Relaxed crystal structures

YbAl2ThO6 (Pmn21), relaxed in r2SCAN:
{"group": "Pmn2_1", "cell": {"a": 7.497, "b": 5.305, "c": 5.298}, "sites": [["Th", "2a", 0, 0.774, 0.994], ["Yb", "2a", 0, 0.2774, 0.5053], ["Al", "4b", 0.2509, 0.7488, 0.4994], ["O", "2a", 0, 0.2404, 0.0608], ["O", "2a", 0, 0.741, 0.4363], ["O", "4b", 0.217, 0.0257, 0.7242], ["O", "4b", 0.2174, 0.528, 0.777]]}

LaLuAl2O6 (P21/m), relaxed in r2SCAN:
{"group": "P2_1/m", "cell": {"a": 5.326, "b": 7.476, "c": 5.275, "beta": 91.08}, "sites": [["Lu", "2e", 0.0434, 0.25, 0.992], ["La", "2e", 0.526, 0.25, 0.5067], ["Al", "2c", 0, 0, 0.5], ["Al", "2b", 0.5, 0, 0], ["O", "2e", 0.4658, 0.25, 0.0567], ["O", "2e", 1.0045, 0.25, 0.4138], ["O", "4f", 0.2771, 0.0314, 0.7225], ["O", "4f", 0.7903, 0.0441, 0.7896]]}

SrAl2ThO6 (R32), relaxed in r2SCAN:
{"group": "R32", "cell": {"a": 5.348, "c": 13.011}, "sites": [["Th", "3a", 0, 0, 0], ["Sr", "3b", 0, 0, 0.5], ["Al", "6c", 0, 0, 0.249], ["O", "9d", 0.5555, 0, 0], ["O", "9e", 0.4664, 0, 0.5]]}
